Relaxed crystal structures

HoCr2Ge2C (P4/mmm), relaxed in r2SCAN:
{"group": "P4/mmm", "cell": {"a": 3.967, "c": 5.568}, "sites": [["Ho", "1a", 0, 0, 0], ["Cr", "2e", 0, 0.5, 0.5], ["Ge", "2h", 0.5, 0.5, 0.219], ["C", "1b", 0, 0, 0.5]]}
